Relaxed surfaces of FeCoSi2 (R3)

Miller indices refer to the conventional cell with roughly a = 6.2 Å, c = 15.3 Å. A slab's termination, or an adsorbate's site, needn't be the most stable one. Unless it was free, the lattice is the bulk crystal's, which may come from another functional.

A (2-1-13) slab (16 Co, 16 Fe and 32 Si atoms, net moment 24.9 μB), relaxed in r2SCAN with the first 25 atoms held:
64
Lattice="6.2354 0 0 -3.123 10.3323 0 0 0 24.4507" pbc="T T F"
Si 3.117 6.321 10.256
Fe 3.099 8.55 10.617
Si 1.54 0.113 10.714
Si 2.538 2.668 11.072
Si -1.015 7.819 11.089
Fe 4.015 4.426 11.197
Co 0.674 9.614 11.194
Co 4.67 1.798 11.373
Si -0.011 3.52 11.542
Co 0.012 5.758 11.975
Si 1.568 7.651 12.066
Si 2.154 4.986 12.385
Si 2.534 10.136 12.405
Co 0.831 1.628 12.567
Fe 3.808 6.776 12.565
Fe -1.566 9.361 12.694
Si 3.117 0.686 12.913
Fe 3.099 2.915 13.275
Si 4.652 4.811 13.371
Si 5.22 2.184 13.747
Si -0.585 7.365 13.73
Co 0.674 3.979 13.851
Fe 0.892 9.123 13.854
Co 1.547 6.495 14.031
Si 3.102 8.218 14.199
Si 2.515 0.739 7.135
Si -0.932 5.923 7.256
Fe 0.643 7.68 7.28
Co 4.091 2.414 7.361
Fe 1.587 10.257 7.362
Si 0.082 1.716 7.511
Fe -0.01 3.908 8.024
Si 1.624 5.698 7.993
Si 2.149 3.139 8.318
Si 2.595 8.22 8.334
Fe -2.29 10.11 8.494
Co 3.772 4.867 8.552
Co -1.564 7.456 8.798
Si -0.083 9.151 8.866
Co 3.134 1.028 9.361
Si 4.711 2.952 9.441
Si 5.282 0.282 9.766
Si -0.579 5.469 9.753
Fe 0.72 2.085 9.894
Co 0.86 7.261 9.922
Fe 1.569 4.642 10.048
Co -0.006 0.134 14.597
Si 1.568 2.001 14.672
Si 2.51 4.54 15.028
Co 3.992 6.286 15.1
Si -0.919 9.68 15.131
Fe 3.835 1.183 15.329
Fe 4.72 3.63 15.559
Si -0.028 5.463 15.606
Fe 0.003 7.639 15.983
Si 1.578 9.427 16.056
Co -2.508 8.677 16.361
Si 2.138 6.889 16.46
Co 1.543 0.954 16.561
Si 5.664 1.493 16.564
Fe 0.759 3.493 16.565
Si 2.984 2.642 16.972
Co 3.234 4.891 17.099
Si -1.676 6.762 17.311

A (02-21) slab (16 Co, 16 Fe and 32 Si atoms, net moment 24.5 μB), relaxed in r2SCAN with the first 25 atoms held:
64
Lattice="6.2301 0 0 -3.1151 10.3442 0 0 0 24.4328" pbc="T T F"
Si 3.115 9.189 10.244
Fe 0 1.088 10.64
Si 1.535 2.947 10.735
Si 2.116 0.294 11.061
Si 2.536 5.46 11.097
Co 3.778 2.09 11.231
Co 3.988 7.268 11.195
Fe 4.658 4.65 11.358
Si 0 6.306 11.562
Si 4.694 0.119 12.049
Co 0 8.532 11.955
Si -0.568 2.656 12.383
Si 2.149 7.822 12.422
Fe -2.405 9.612 12.544
Fe 0.862 4.436 12.57
Co 1.579 1.827 12.72
Si 3.115 3.548 12.901
Fe 3.115 5.791 13.297
Si -1.581 7.65 13.392
Si -0.999 4.997 13.718
Si -0.579 10.163 13.754
Co 3.988 1.627 13.851
Co 0.663 6.793 13.888
Fe 1.543 9.353 14.015
Si 0 0.665 14.218
Si 2.558 3.564 7.068
Si -0.844 8.556 7.148
Fe 4.17 5.299 7.224
Fe 3.705 0.136 7.354
Si 0.151 4.371 7.433
Co 4.68 2.773 7.505
Si 1.635 8.47 7.966
Fe -0.007 6.576 8.062
Si 5.703 0.781 8.325
Si 2.205 5.989 8.252
Co 0.912 2.582 8.555
Co 3.785 7.711 8.562
Fe -1.488 10.273 8.667
Si 3.068 1.759 8.846
Co 3.081 3.934 9.351
Si -1.619 5.764 9.448
Si 5.257 3.114 9.749
Si -0.568 8.256 9.743
Fe 0.705 4.94 9.831
Fe 0.837 10.093 9.861
Co 1.581 7.477 10.081
Co -0.004 2.938 14.605
Si 1.578 4.834 14.697
Si 2.526 7.372 15.045
Si 2.176 2.104 15.118
Fe -2.247 9.117 15.145
Fe 3.804 3.938 15.336
Co -1.534 6.516 15.366
Si -0.021 8.216 15.678
Fe 3.117 0.103 15.971
Si 4.699 1.904 16.083
Co 0.622 1.129 16.402
Si -0.508 4.588 16.357
Co 0.946 6.31 16.399
Si 2.123 9.746 16.416
Fe 1.65 3.721 16.656
Si 3.083 5.606 16.88
Co 3.189 7.822 17.168
Si -1.626 9.6 17.353
